Relaxed structures from a DFT study of these cases:
- Mo(C6H6)2 adsorbed on a full inhibitor layer of butanethiol (bound by BuSH → C4H9S* + ½ H2; 5.6 per nm²) on bare TiN(100)
- the reaction [C4H9S]* + Mo(C6H6)2 → [C4H9S]Mo(C6H6)* + C6H6 at a full inhibitor layer of butanethiol (bound by BuSH → C4H9S* + ½ H2; 5.6 per nm²) on bare TiN(100)
- the reaction Mo(C6H6)2 → C12H11Mo* + H* (by C-H scission, on the surface's metal atoms) at a full inhibitor layer of butanethiol (bound by BuSH → C4H9S* + ½ H2; 5.6 per nm²) on bare TiN(100)
- Mo(C6H6)2 adsorbed on a full inhibitor layer of butanethiol (bound by BuSH → C4H9S* + ½ H2; 5.6 per nm²), less one molecule per cell, on bare TiN(100)
- the reaction [C4H9S]* + Mo(C6H6)2 → [C4H9S]Mo(C6H6)* + C6H6 at a full inhibitor layer of butanethiol (bound by BuSH → C4H9S* + ½ H2; 5.6 per nm²), less one molecule per cell, on bare TiN(100)
- the reaction Mo(C6H6)2 → C12H11Mo* + H* (by C-H scission, on the surface's metal atoms) at a full inhibitor layer of butanethiol (bound by BuSH → C4H9S* + ½ H2; 5.6 per nm²), less one molecule per cell, on bare TiN(100)

They can include metastable forms and reference structures, such as a clean host or a free molecule. Learned potentials proposed many of the starting structures, and made any amorphous part.

A slab (C42H87MoN80S9Ti80), relaxed in r2SCAN+rVV10 with the first 80 atoms held:
299
Lattice="13.3585 0 0 0 13.3585 0 0 0 32.5" pbc="T T F"
N 0 0 6
N 6.679 0 6
Ti 4.676 0.668 6
Ti 11.355 0.668 6
N 2.672 1.336 6
N 9.351 1.336 6
Ti 0.668 2.004 6
Ti 7.347 2.004 6
N 5.343 2.672 6
N 12.023 2.672 6
Ti 3.34 3.34 6
Ti 10.019 3.34 6
N 1.336 4.008 6
N 8.015 4.008 6
Ti 6.011 4.676 6
Ti 12.691 4.676 6
N 4.008 5.343 6
N 10.687 5.343 6
Ti 2.004 6.011 6
Ti 8.683 6.011 6
N 0 6.679 6
N 6.679 6.679 6
Ti 4.676 7.347 6
Ti 11.355 7.347 6
N 2.672 8.015 6
N 9.351 8.015 6
Ti 0.668 8.683 6
Ti 7.347 8.683 6
N 5.343 9.351 6
N 12.023 9.351 6
Ti 3.34 10.019 6
Ti 10.019 10.019 6
N 1.336 10.687 6
N 8.015 10.687 6
Ti 6.011 11.355 6
Ti 12.691 11.355 6
N 4.008 12.023 6
N 10.687 12.023 6
Ti 2.004 12.691 6
Ti 8.683 12.691 6
Ti 0 0 8.112
Ti 6.679 0 8.112
N 4.676 0.668 8.112
N 11.355 0.668 8.112
Ti 2.672 1.336 8.112
Ti 9.351 1.336 8.112
N 0.668 2.004 8.112
N 7.347 2.004 8.112
Ti 5.343 2.672 8.112
Ti 12.023 2.672 8.112
N 3.34 3.34 8.112
N 10.019 3.34 8.112
Ti 1.336 4.008 8.112
Ti 8.015 4.008 8.112
N 6.011 4.676 8.112
N 12.691 4.676 8.112
Ti 4.008 5.343 8.112
Ti 10.687 5.343 8.112
N 2.004 6.011 8.112
N 8.683 6.011 8.112
Ti 0 6.679 8.112
Ti 6.679 6.679 8.112
N 4.676 7.347 8.112
N 11.355 7.347 8.112
Ti 2.672 8.015 8.112
Ti 9.351 8.015 8.112
N 0.668 8.683 8.112
N 7.347 8.683 8.112
Ti 5.343 9.351 8.112
Ti 12.023 9.351 8.112
N 3.34 10.019 8.112
N 10.019 10.019 8.112
Ti 1.336 10.687 8.112
Ti 8.015 10.687 8.112
N 6.011 11.355 8.112
N 12.691 11.355 8.112
Ti 4.008 12.023 8.112
Ti 10.687 12.023 8.112
N 2.004 12.691 8.112
N 8.683 12.691 8.112
Ti 4.674 0.652 10.224
Ti 11.376 0.676 10.225
Ti 7.359 2.008 10.211
Ti 3.334 3.336 10.24
Ti 10.011 3.316 10.231
Ti 6.007 4.664 10.23
Ti 12.708 4.676 10.229
N 10.69 5.341 10.245
Ti 1.989 6.019 10.222
Ti 8.68 6.024 10.207
Ti 4.685 7.354 10.213
Ti 11.348 7.364 10.221
Ti 0.678 8.669 10.213
Ti 7.33 8.677 10.233
Ti 3.347 10.005 10.216
Ti 10.029 10.026 10.219
N 1.335 10.69 10.239
Ti 6.024 11.36 10.22
Ti 12.671 11.367 10.231
Ti 2.008 12.709 10.226
Ti 8.678 12.688 10.235
N 6.678 0.004 10.26
N 2.663 1.342 10.275
N 9.357 1.324 10.273
Ti 0.646 1.997 10.299
N 5.342 2.663 10.263
N 12.02 2.679 10.267
N 1.334 4 10.278
N 8.016 4.013 10.26
N 4.003 5.343 10.26
N 6.68 6.668 10.261
N 13.349 6.685 10.261
N 2.677 8.007 10.256
N 9.343 8.028 10.257
N 5.342 9.357 10.266
N 12.03 9.355 10.264
N 8.02 10.678 10.265
N 4.01 12.012 10.26
N 10.681 12.034 10.268
N 0.004 13.355 10.27
N 7.395 2.037 12.245
Ti 10.694 5.346 12.237
N 8.731 6.049 12.239
N 4.729 7.352 12.249
Ti 1.347 10.683 12.225
N 4.629 0.635 12.313
N 11.399 0.692 12.261
Ti 2.692 1.327 12.315
Ti 5.372 2.649 12.317
N 3.361 3.35 12.333
N 9.977 3.337 12.328
Ti 1.329 4.048 12.342
N 5.957 4.643 12.295
N 12.699 4.72 12.308
Ti 4.007 5.362 12.296
N 1.957 6.003 12.318
N 11.284 7.33 12.27
N 7.275 8.649 12.28
N 0.728 8.708 12.252
N 3.287 9.981 12.267
N 10.079 10.05 12.264
N 6.07 11.376 12.263
N 2.044 12.676 12.306
N 8.614 12.652 12.283
Ti 6.679 0.012 12.378
Ti 9.344 1.309 12.371
N 0.673 2.012 12.43
Ti 11.987 2.665 12.437
Ti 8.016 4.03 12.374
Ti 6.698 6.64 12.352
Ti 13.346 6.734 12.365
Ti 2.705 7.988 12.386
Ti 9.334 8.046 12.359
Ti 12.03 9.343 12.362
Ti 5.324 9.377 12.369
Ti 8.03 10.662 12.364
N 12.679 11.336 12.36
Ti 4.022 12.002 12.364
Ti 10.672 12.047 12.375
Ti 13.352 13.31 12.446
S 10.209 0.028 14.513
S 7.696 5.367 14.527
S 12.872 8.137 14.508
S 8.889 9.399 14.508
S 4.843 10.873 14.516
S 6.517 1.318 14.568
H 3.899 2.426 14.641
H 2.712 4.69 14.563
S 3.622 7.145 14.61
Mo 0.778 2.22 14.679
S 11.886 3.405 14.735
S 0.542 12.975 14.792
C 2.302 3.85 15.113
H 10.7 7.236 15.084
H 6.673 8.591 15.055
H 2.609 10.124 15.072
C 2.978 2.601 15.184
H 5.562 4.515 15.276
H 8.091 12.484 15.262
H 9.693 2.664 15.38
H 11.811 11.859 15.372
H 1.469 6.574 15.49
H 4.643 0.181 15.551
C 11.647 7.377 15.619
C 7.61 8.72 15.61
C 3.546 10.257 15.629
C 6.545 4.649 15.742
C 9.076 12.618 15.72
H 0.577 4.956 15.807
H 13.272 10.956 15.803
C 12.795 11.941 15.832
C 5.611 0.513 15.927
C 10.618 2.866 15.93
C 1.149 4.048 15.91
H 12.022 6.383 15.886
C 2.331 7.104 15.892
H 7.945 7.725 15.905
H 3.876 9.262 15.933
H 9.472 11.618 15.917
H 2.915 0.613 16.016
C 2.471 1.592 16.028
H 6.926 3.656 15.987
H 1.986 8.132 16.028
H 6.151 12.955 16.172
H 10.954 1.928 16.367
H 9.962 4.83 16.514
H 6.979 10.567 16.496
H 11.037 9.2 16.559
H 2.829 12.055 16.568
H 5.883 6.431 16.735
H 8.502 1.025 16.797
C 0.721 3.068 16.844
C 7.402 9.612 16.823
C 1.379 1.842 16.898
H 4.943 2.322 16.882
C 11.441 8.228 16.861
C 3.338 11.128 16.855
C 8.995 0.071 17.007
C 10.397 3.941 16.985
C 6.446 5.526 16.981
C 5.484 1.41 17.149
H 3.105 5.492 17.088
H 12.267 0.103 17.241
C 2.761 6.522 17.223
H 10.009 0.313 17.34
H 7.454 5.854 17.265
H 12.416 8.418 17.327
H 8.375 9.834 17.274
H 4.314 11.41 17.264
C 12.704 12.455 17.252
H 11.357 4.257 17.411
H 9.547 7.367 17.399
H 5.533 8.725 17.414
H 6.484 1.737 17.454
H 13.203 3.241 17.453
H 1.023 1.063 17.553
H 3.618 7.083 17.613
H 1.522 10.198 17.553
H 8.507 3.199 17.684
H 10.906 11.382 17.735
H 0.356 12.552 17.665
H 0.72 6.116 17.782
H 7.28 12.41 17.823
H 4.812 4.457 17.885
C 10.515 7.566 17.873
C 6.499 8.972 17.872
C 2.527 10.419 17.935
H 3.833 0.322 18.005
C 9.49 3.439 18.104
H 10.926 6.587 18.142
H 2.992 9.448 18.148
C 8.279 12.711 18.146
C 5.81 4.809 18.165
C 1.618 6.552 18.237
H 6.938 8.02 18.183
H 12.374 10.565 18.218
C 11.897 11.548 18.17
C 4.79 0.737 18.331
H 6.391 3.909 18.39
H 8.807 11.778 18.373
H 9.89 2.495 18.491
H 1.36 7.594 18.46
H 5.387 13.241 18.667
H 5.821 10.801 18.832
H 8.911 5.372 18.906
H 9.89 9.374 18.902
H 2.002 12.213 19.049
C 10.314 8.394 19.135
C 6.284 9.847 19.099
H 7.651 1.132 19.223
H 3.912 2.523 19.186
H 5.135 6.577 19.232
C 2.435 11.224 19.225
C 9.331 4.426 19.251
H 2.193 4.763 19.311
C 8.174 0.192 19.412
C 5.722 5.674 19.415
C 4.548 1.689 19.494
C 1.948 5.808 19.523
H 11.31 13.12 19.539
H 11.265 8.563 19.648
H 7.234 10.072 19.592
C 11.766 12.127 19.571
H 10.296 4.646 19.717
H 6.715 5.991 19.743
H 3.427 11.378 19.657
H 9.161 0.442 19.806
H 9.64 7.897 19.836
H 5.636 9.356 19.829
H 5.484 2.11 19.869
H 8.67 4.029 20.025
H 2.812 6.251 20.024
H 1.817 10.72 19.972
H 12.745 12.23 20.044
H 5.254 5.133 20.24
H 1.111 5.822 20.224
H 11.147 11.496 20.213
H 7.63 13.018 20.196
H 4.054 1.181 20.326
